Relaxed structures: P63/mmc Ti3SiC2(0001) on P63/mmc Ru(0001)

3 cells of Ti3SiC2(0001) on 4 of Ru(0001), with [01-10] along [11-20]; the film is strained by +1.7% and +1.7% in the plane and −1.2% along its normal. The learned potential PET-MAD placed the film on the substrate, for up to three pairs of terminations. DFT then relaxed up to 6 Å on each side of the interface, with the rest of the substrate held and the rest of the film rigid, and the same atoms of each slab alone.

The interface (12 C, 24 Ru, 6 Si and 18 Ti atoms), relaxed in r2SCAN+rVV10:
60
Lattice="5.3983 0 0 -2.6992 4.6751 0 0 0 43.2" pbc="T T F"
Ru 0.001 1.557 7.398
Ru 2.7 1.557 7.398
Ru -1.349 3.895 7.398
Ru 1.35 3.895 7.398
Ru 1.35 0.779 9.45
Ru 4.049 0.779 9.45
Ru 0 3.117 9.45
Ru 2.699 3.117 9.45
Ru -0.001 1.557 11.602
Ru 2.699 1.557 11.602
Ru -1.35 3.895 11.602
Ru 1.349 3.895 11.602
Ru 1.343 0.788 13.737
Ru 4.04 0.785 13.745
Ru -0.009 3.12 13.732
Ru 2.685 3.125 13.736
Ru 0.001 1.558 15.841
Ru 2.701 1.574 15.841
Ru -1.353 3.903 15.84
Ru 1.334 3.895 15.841
Ru 1.419 0.777 17.952
Ru 4.037 0.774 17.976
Ru -0.063 3.064 17.952
Ru 2.678 3.21 17.953
Ti 0.377 0.78 20.242
Ti 3.153 2.281 20.242
Ti 0.465 3.932 20.245
C 2.212 0.769 21.339
C -0.461 2.349 21.341
C 2.243 3.874 21.34
Ti 4.031 0.772 22.628
Ti 1.332 2.331 22.612
Ti -1.367 3.889 22.607
C 0.428 0.773 23.887
C 3.132 2.327 23.887
C 0.435 3.892 23.887
Ti 2.23 0.771 24.977
Ti -0.469 2.329 24.977
Ti 2.23 3.888 24.977
Si 4.033 0.768 26.978
Si 1.334 2.326 26.978
Si -1.366 3.885 26.978
Ti 2.234 0.767 28.978
Ti -0.465 2.325 28.978
Ti 2.234 3.884 28.978
C 0.435 0.767 30.07
C 3.134 2.325 30.07
C 0.435 3.884 30.07
Ti 4.032 0.768 31.346
Ti 1.333 2.326 31.346
Ti -1.367 3.885 31.346
C 2.233 0.766 32.612
C -0.466 2.325 32.612
C 2.233 3.883 32.612
Ti 0.433 0.767 33.709
Ti 3.132 2.326 33.709
Ti 0.433 3.884 33.709
Si 4.033 0.78 35.843
Si 1.334 2.339 35.843
Si -1.366 3.897 35.843

The strained slab of P63/mmc Ti3SiC2(0001) alone (12 C, 6 Si and 18 Ti atoms), relaxed in r2SCAN+rVV10:
36
Lattice="5.3983 0 0 -2.6992 4.6751 0 0 0 28.8" pbc="T T F"
Ti 0.446 0.791 6.614
Ti 3.145 2.349 6.614
Ti 0.446 3.907 6.614
C 2.245 0.79 7.613
C -0.454 2.348 7.613
C 2.245 3.907 7.613
Ti 4.044 0.791 8.943
Ti 1.345 2.349 8.943
Ti -1.354 3.908 8.943
C 0.446 0.791 10.199
C 3.146 2.35 10.199
C 0.446 3.908 10.199
Ti 2.246 0.792 11.283
Ti -0.453 2.35 11.283
Ti 2.246 3.909 11.283
Si 4.048 0.789 13.284
Si 1.349 2.347 13.284
Si -1.35 3.906 13.284
Ti 2.25 0.788 15.284
Ti -0.449 2.346 15.284
Ti 2.25 3.905 15.284
C 0.45 0.788 16.376
C 3.149 2.346 16.376
C 0.45 3.905 16.376
Ti 4.047 0.789 17.652
Ti 1.348 2.347 17.652
Ti -1.351 3.905 17.652
C 2.249 0.787 18.918
C -0.451 2.346 18.918
C 2.249 3.904 18.918
Ti 0.449 0.788 20.015
Ti 3.148 2.347 20.015
Ti 0.449 3.905 20.015
Si 4.048 0.801 22.149
Si 1.349 2.36 22.149
Si -1.35 3.918 22.149

The interface (12 C, 24 Ru, 6 Si and 18 Ti atoms), relaxed in r2SCAN+rVV10:
60
Lattice="5.3983 0 0 -2.6992 4.6751 0 0 0 40.96" pbc="T T F"
Ru 0.001 1.557 6.558
Ru 2.7 1.557 6.558
Ru -1.349 3.895 6.558
Ru 1.35 3.895 6.558
Ru 1.35 0.779 8.61
Ru 4.049 0.779 8.61
Ru 0 3.117 8.61
Ru 2.699 3.117 8.61
Ru -0.001 1.557 10.762
Ru 2.699 1.557 10.762
Ru -1.35 3.895 10.762
Ru 1.349 3.895 10.762
Ru 1.34 0.781 12.917
Ru 4.044 0.782 12.882
Ru -0.012 3.121 12.882
Ru 2.693 3.114 12.884
Ru 2.699 1.544 15.013
Ru 0.001 1.568 15.018
Ru -1.36 3.898 15.012
Ru 1.347 3.891 14.965
Ru 4.051 0.753 17.083
Ru 2.663 3.113 17.082
Ru 0.002 3.153 17.088
Ru 1.333 0.787 17.258
Si 2.828 1.499 19.028
Si -0.037 1.712 19.026
Si -1.489 3.807 19.028
Ti 1.335 0.784 21.13
Ti 1.337 3.9 21.06
Ti 4.037 2.34 21.166
C 4.923 0.748 22.201
C 2.214 2.369 22.2
C -0.427 3.906 22.201
Ti 3.137 0.776 23.473
Ti 0.442 2.345 23.474
Ti 3.132 3.9 23.473
C 1.337 0.782 24.744
C 4.036 2.34 24.744
C 1.337 3.898 24.744
Ti 4.935 0.782 25.836
Ti 2.236 2.34 25.836
Ti -0.463 3.898 25.836
Si 3.134 0.783 27.838
Si 0.434 2.341 27.838
Si 3.134 3.9 27.838
Ti 4.931 0.787 29.839
Ti 2.232 2.345 29.839
Ti -0.467 3.903 29.839
C 1.333 0.785 30.921
C 4.032 2.343 30.921
C 1.333 3.902 30.921
Ti 3.132 0.785 32.179
Ti 0.433 2.344 32.179
Ti 3.132 3.902 32.179
C 4.931 0.784 33.498
C 2.232 2.343 33.498
C -0.467 3.901 33.498
Ti 1.332 0.784 34.472
Ti 4.031 2.343 34.472
Ti 1.332 3.901 34.472

The strained slab of P63/mmc Ti3SiC2(0001) alone (12 C, 6 Si and 18 Ti atoms), relaxed in r2SCAN+rVV10:
36
Lattice="5.3983 0 0 -2.6992 4.6751 0 0 0 28.8" pbc="T T F"
Si 2.718 1.507 6.535
Si -0.795 4.004 6.713
Si 0.502 2.145 6.843
Ti -1.317 2.325 8.809
Ti 1.317 3.851 8.806
Ti 1.337 0.778 8.855
C 4.923 0.756 9.888
C 2.249 2.344 9.902
C -0.436 3.873 9.916
Ti 3.15 0.769 11.176
Ti 0.446 2.328 11.186
Ti 3.14 3.88 11.178
C 1.345 0.768 12.448
C 4.044 2.326 12.448
C 1.345 3.885 12.448
Ti 4.943 0.768 13.54
Ti 2.244 2.327 13.54
Ti -0.455 3.885 13.54
Si 3.142 0.769 15.542
Si 0.442 2.328 15.542
Si 3.142 3.886 15.542
Ti 4.939 0.773 17.542
Ti 2.24 2.332 17.542
Ti -0.459 3.89 17.542
C 1.341 0.771 18.625
C 4.04 2.33 18.625
C 1.341 3.888 18.625
Ti 3.139 0.772 19.883
Ti 0.44 2.33 19.883
Ti 3.139 3.888 19.883
C 4.939 0.771 21.202
C 2.24 2.329 21.202
C -0.459 3.887 21.202
Ti 1.339 0.771 22.176
Ti 4.038 2.329 22.176
Ti 1.339 3.887 22.176
